Relaxed structures: amorphous Co75Si15Nb10

A learned potential made each cell by melting and quenching, and DFT then relaxed it at 0 K.

A cell of the glass, with its volume free (Co74Nb10Si15), relaxed in r2SCAN:
99
Lattice="10.478 0 0 0 10.478 0 0 0 10.478" pbc="T T T"
Co 8.169 2.931 0.001
Co 5.264 3.758 0.065
Nb 1.235 6.697 0.116
Co 4.184 7.737 0.255
Co 7.455 5.242 0.39
Co 0.15 2.335 0.484
Si 1.701 9.511 0.706
Co 9.958 4.464 0.853
Si 5.133 5.769 0.933
Co 6.588 7.651 0.929
Co 9.203 6.829 1.074
Nb 2.431 3.86 1.172
Co 2.067 1.351 1.265
Co 4.512 1.883 1.368
Co 7.008 0.85 1.569
Co 8.404 9.115 1.56
Co 5.326 9.54 1.713
Co 10.34 0.214 1.807
Co 2.952 6.112 1.752
Co 8.933 2.118 2.111
Nb 6.692 3.336 2.139
Co 3.052 8.45 2.127
Co 0.599 8.166 2.31
Co 0.545 5.798 2.568
Co 3.245 0.053 2.704
Co 4.554 4.413 2.704
Si 6.99 6.146 2.749
Co 8.806 4.867 2.775
Co 4.963 7.121 2.769
Co 0.49 3.144 2.861
Si 5.303 0.727 3.295
Co 3.045 2.455 3.328
Co 8.905 7.395 3.37
Si 1.273 0.906 3.569
Si 2.245 4.549 3.769
Nb 7.385 9.513 3.807
Co 2.565 6.897 3.862
Co 10.049 9.418 3.997
Co 7.292 1.675 4.05
Co 9.563 1.164 4.185
Co 5.106 2.764 4.372
Si 8.812 3.299 4.404
Co 1.91 9.133 4.358
Co 6.823 4.417 4.52
Nb 4.531 8.776 4.494
Co 10.462 4.781 4.735
Co 0.413 7.179 4.668
Nb 4.556 5.65 4.834
Co 6.684 7.165 4.839
Si 8.505 5.936 5.113
Co 1.209 2.742 5.196
Nb 3.262 0.821 5.349
Co 5.715 0.424 5.533
Co 0.645 0.213 5.82
Co 3.579 3.309 5.921
Co 2.058 5.349 5.893
Co 9.053 8.457 5.948
Co 8.237 0.246 6.113
Co 2.875 7.608 6.152
Nb 6.575 2.5 6.448
Si 6.706 8.965 6.386
Si 9.719 2.015 6.461
Co 8.579 4.206 6.708
Co 10.164 6.263 6.654
Co 0.852 8.473 6.675
Co 6.236 5.116 6.765
Co 5.29 7.28 6.838
Co 0.452 4.075 7.113
Co 4.436 9.477 7.093
Co 7.747 6.878 7.332
Si 3.861 5.7 7.436
Co 1.593 1.887 7.473
Co 4.239 1.504 7.615
Si 2.364 10.2 7.579
Co 2.598 3.878 7.897
Co 6.211 0.223 7.994
Co 10.227 10.387 7.999
Co 1.542 6.302 8.097
Co 8.164 1.612 8.214
Co 4.883 3.711 8.185
Co 8.176 9.434 8.325
Co 9.917 7.752 8.441
Co 3.526 7.764 8.527
Si 7.1 3.937 8.734
Co 10.169 2.462 8.773
Co 5.899 8.383 8.844
Nb 9.381 5.284 9.009
Co 1.543 8.724 9.02
Co 5.854 6.034 9.122
Co 1.267 0.697 9.605
Co 6.002 1.79 9.631
Co 1.114 4.222 9.569
Co 3.248 2.386 9.681
Co 3.453 5.323 9.708
Si 7.96 7.441 9.654
Nb 3.987 10.309 9.946
Co 8.903 0.645 10.329
Si 6.799 9.905 10.292
Co 10.047 9.049 10.383

A cell of the glass, with its volume free (Co76Nb10Si15), relaxed in r2SCAN:
101
Lattice="10.5486 0 0 0 10.5486 0 0 0 10.5486" pbc="T T T"
Co 9.322 10.015 0.157
Nb 5.035 1.832 0.328
Co 1.094 2.74 0.3
Co 3.358 3.724 0.263
Co 2.969 9.355 0.279
Si 9.367 3.49 0.442
Co 7.024 4.468 0.536
Si 0.92 0.424 0.555
Co 7.455 2.245 0.718
Co 2.736 6.803 0.858
Co 7.079 8.941 0.945
Co 4.872 5.484 1.003
Co 4.837 7.962 1.046
Co 0.856 8.473 1.094
Co 9.272 7.653 1.239
Si 6.911 6.744 1.406
Co 9.713 1.444 1.579
Co 4.912 10.247 1.632
Co 2.844 0.739 1.69
Co 8.873 5.418 1.714
Co 7.466 0.405 2.003
Si 2.415 4.862 2.044
Co 0.59 6.231 2.117
Co 5.437 3.508 2.155
Co 0.159 3.851 2.325
Co 3.102 2.767 2.556
Co 3.023 8.75 2.571
Co 9.253 9.561 2.551
Si 1.015 1.882 2.933
Nb 8.082 3.222 2.975
Si 4.545 6.751 2.987
Co 0.959 10.108 3.001
Co 6.646 5.331 3.126
Nb 5.593 1.444 3.411
Co 8.159 7.509 3.398
Nb 5.933 8.894 3.356
Co 2.348 6.806 3.61
Co 0.038 7.804 3.592
Co 4.03 4.751 3.809
Co 3.506 0.038 3.889
Co 9.55 1.036 3.897
Co 9.649 5.379 3.922
Co 7.696 10.381 4.308
Nb 1.556 4.305 4.506
Co 5.802 3.593 4.714
Si 3.464 2.372 4.85
Co 9.939 3.037 4.83
Co 1.859 8.864 4.95
Co 4.194 8.194 5.022
Co 1.467 1.046 5.074
Co 7.586 1.982 5.248
Nb 5.922 6.207 5.326
Co 7.94 4.524 5.363
Nb 9.804 9.395 5.378
Co 5.68 10.486 5.546
Co 0.791 6.716 5.57
Co 8.856 6.747 5.634
Co 7.146 8.46 5.596
Si 3.131 6.148 5.686
Co 3.49 10.269 6.152
Si 10.145 4.771 6.337
Co 9.923 1.184 6.426
Co 3.793 4.009 6.41
Si 5.437 2.138 6.479
Co 1.058 2.973 6.674
Co 1.247 10.22 7
Co 8.659 2.965 7.144
Co 6.273 4.209 7.12
Co 2.815 8.045 7.143
Co 2.899 1.661 7.224
Nb 7.531 0.394 7.254
Co 0.456 8.065 7.394
Co 8.627 8.263 7.391
Co 1.627 5.446 7.489
Nb 5.53 8.619 7.455
Co 4.546 6.264 7.567
Co 7.159 6.439 7.602
Co 9.691 6.172 8.045
Co 5.119 0.723 8.201
Co 9.685 10.145 8.261
Si 3.238 9.954 8.436
Co 0.738 1.456 8.552
Co 4.392 3.002 8.58
Co 10.258 3.743 8.684
Co 6.781 2.474 8.807
Co 2.098 3.389 8.763
Si 8.005 4.504 8.836
Co 7.645 8.819 9.242
Co 5.539 4.813 9.298
Si 3.197 5.361 9.276
Co 1.731 7.33 9.299
Co 1.118 9.652 9.34
Co 9.066 1.719 9.391
Si 3.922 7.724 9.374
Co 9.984 8.003 9.582
Co 6.047 7.109 9.704
Co 2.845 1.225 9.76
Co 5.22 9.627 9.868
Si 7.147 0.375 9.982
Co 8.269 6.47 9.979
Nb 0.47 5.462 10.353

A cell of the glass, with its volume free (Co74Nb10Si15), relaxed in r2SCAN:
99
Lattice="10.4689 0 0 0 10.4689 0 0 0 10.4689" pbc="T T T"
Co 1.193 3.744 0.242
Co 6.67 4.936 0.176
Co 1.785 7.714 0.179
Si 8.488 6.457 0.308
Co 5.571 9.096 0.259
Co 3.161 9.546 0.609
Co 6.234 2.675 0.728
Si 4.486 5.223 0.743
Co 4.63 0.851 0.774
Co 8.244 1.484 0.874
Co 3.519 3.102 0.942
Co 3.907 7.362 0.969
Nb 0.556 10.089 1.085
Nb 8.114 8.925 1.296
Co 10.441 7.43 1.537
Co 10.133 5.142 1.798
Co 2.094 5.671 1.828
Co 1.428 2.047 1.897
Co 9.721 2.854 1.965
Si 7.849 4.489 1.991
Co 6.518 0.338 2.105
Nb 6.252 6.875 2.079
Co 3.128 0.463 2.527
Co 5.481 4.215 2.515
Co 4.756 9.079 2.511
Si 4.934 2.021 2.806
Co 8.936 0.449 2.879
Nb 2.207 8.131 2.914
Co 8.49 6.687 2.99
Co 7.415 2.513 3.061
Co 4.113 6.408 3.244
Co 9.84 8.764 3.272
Co 3.271 3.781 3.365
Si 0.991 4.02 3.354
Co 0.823 0.06 3.576
Co 0.275 6.447 3.737
Co 7.263 9.028 3.675
Co 9.238 4.407 3.924
Si 2.174 1.85 4.056
Co 10.029 2.047 4.233
Co 6.953 4.832 4.162
Co 5.276 0.192 4.335
Co 2.188 5.695 4.611
Si 7.474 0.873 4.707
Si 4.927 8.228 4.672
Co 2.993 9.819 4.681
Co 5.502 2.83 4.882
Co 6.797 6.899 4.972
Co 0.903 8.572 5.121
Co 9.13 7.566 5.154
Co 9.239 9.939 5.307
Co 7.927 3.028 5.416
Nb 4.632 5.203 5.373
Si 3.927 1.305 5.823
Co 10.339 3.734 5.907
Co 3.127 7.417 5.867
Co 6.735 9.266 5.913
Si 8.53 5.495 6
Nb 0.996 0.796 6.072
Nb 2.289 3.441 6.083
Co 0.519 6.203 6.219
Co 9.169 1.53 6.575
Co 4.416 9.582 6.645
Co 6.545 4.37 6.702
Si 2.191 9.145 7.037
Nb 6.238 1.243 7.086
Co 5.521 7.03 7.105
Co 7.949 7.712 7.087
Co 4.53 3.191 7.192
Co 10.251 8.68 7.244
Co 3.082 5.564 7.368
Co 8.806 3.85 7.623
Co 8.236 10.027 7.692
Co 2.79 1.211 7.841
Co 0.523 2.534 8.183
Si 0.864 4.77 8.193
Co 9.537 6.352 8.213
Co 1.422 7.172 8.235
Si 6.057 9.186 8.223
Co 0.095 0.279 8.428
Co 7.352 5.691 8.431
Si 8.498 1.758 8.735
Co 4.939 5.018 8.714
Co 2.759 3.46 8.84
Nb 3.789 7.814 8.807
Co 6.689 3.231 8.868
Co 4.222 10.364 9.062
Co 1.777 9.568 9.195
Si 4.676 2.219 9.327
Co 7.792 8.176 9.348
Co 6.656 0.538 9.741
Co 10.116 8.273 9.665
Co 5.909 6.986 9.819
Co 2.668 5.581 9.878
Co 8.928 10.29 9.946
Nb 9.07 3.971 10.064
Co 2.343 1.331 10.195
Co 0.349 5.967 10.175
Co 10.416 1.727 10.344

A cell of the glass, with its volume free (Co76Nb10Si15), relaxed in r2SCAN:
101
Lattice="10.5538 0 0 0 10.5538 0 0 0 10.5538" pbc="T T T"
Co 4.231 5.744 0.188
Co 8.245 3.921 0.316
Co 7.36 10.379 0.252
Si 3.943 2.091 0.607
Co 1.952 4.657 0.557
Co 6.619 5.797 0.587
Co 3.133 8.637 0.571
Co 0.299 0.994 0.702
Co 8.939 6.235 0.935
Co 5.018 10.29 0.886
Co 5.633 3.727 1.148
Si 5.373 7.674 1.098
Co 2.578 0.291 1.281
Co 0.563 9.284 1.322
Co 8.896 8.505 1.373
Co 10.357 4.542 1.639
Co 1.62 2.682 1.784
Co 0.595 6.906 1.781
Nb 6.811 1.647 1.928
Co 9.061 0.155 2.044
Co 9.368 2.408 1.99
Co 3.013 6.625 2.08
Co 3.637 4.203 2.178
Co 6.882 9.376 2.323
Co 7.503 7.063 2.571
Co 4.148 1.874 2.773
Nb 7.747 4.514 2.778
Co 5.316 5.935 2.807
Co 4.485 8.718 2.796
Co 2.045 8.713 2.887
Co 0.953 0.651 3.055
Co 1.573 4.964 3.194
Co 9.738 5.924 3.491
Si 3.198 0.007 3.551
Co 5.679 3.402 3.709
Co 5.524 0.247 3.77
Nb 9.806 8.675 3.77
Si 2.425 2.637 3.964
Nb 10.381 3.316 4.026
Co 7.677 2.224 4.236
Si 9.665 0.868 4.262
Co 1.365 7.07 4.327
Si 3.696 7.168 4.31
Co 7.805 10.279 4.284
Co 3.699 4.881 4.495
Nb 6.34 8.01 4.619
Co 1.481 9.725 5.028
Si 5.979 5.254 5.102
Co 4.192 9.228 5.202
Si 8.679 6.626 5.328
Co 8.49 4.326 5.46
Co 4.493 2.882 5.581
Co 0.377 5.389 5.612
Co 3.418 0.897 5.699
Co 0.942 1.492 5.694
Co 2.095 3.539 5.99
Nb 6.241 0.415 6.148
Co 10.523 7.857 6.093
Si 8.215 8.953 6.112
Co 10.042 10.247 6.217
Co 8.789 1.76 6.308
Si 2.517 5.804 6.321
Co 6.669 3.266 6.444
Co 2.456 8.067 6.42
Co 4.679 7.037 6.537
Si 10.37 3.405 6.636
Co 7.089 6.01 6.939
Co 4.54 4.61 7.147
Co 9.552 5.592 7.42
Co 6.409 8.459 7.446
Co 4.254 9.724 7.411
Co 1.882 10.413 7.381
Si 2.702 2.021 7.645
Co 4.976 1.915 7.774
Co 8.838 7.706 7.932
Co 0.904 6.862 8.037
Si 0.093 9.13 8.121
Co 8.297 10.231 8.119
Si 7.395 1.773 8.186
Nb 10.504 1.328 8.372
Co 8.94 3.531 8.413
Nb 1.583 4.302 8.418
Co 3.312 6.281 8.474
Co 5.635 6.409 8.735
Si 2.572 8.508 8.655
Co 6 10.353 8.894
Nb 6.343 4.066 9.027
Co 8.097 5.796 9.227
Co 3.712 0.408 9.421
Co 4.733 8.394 9.434
Co 3.876 3.683 9.47
Co 10.355 5.358 9.83
Co 1.454 10.05 9.829
Co 2.006 2.052 9.885
Nb 7.342 8.095 9.904
Co 10.214 7.694 10.037
Co 5.913 1.807 10.094
Co 9.543 9.941 10.096
Co 8.611 1.651 10.221
Co 1.875 6.816 10.275
Co 10.517 3.114 10.387
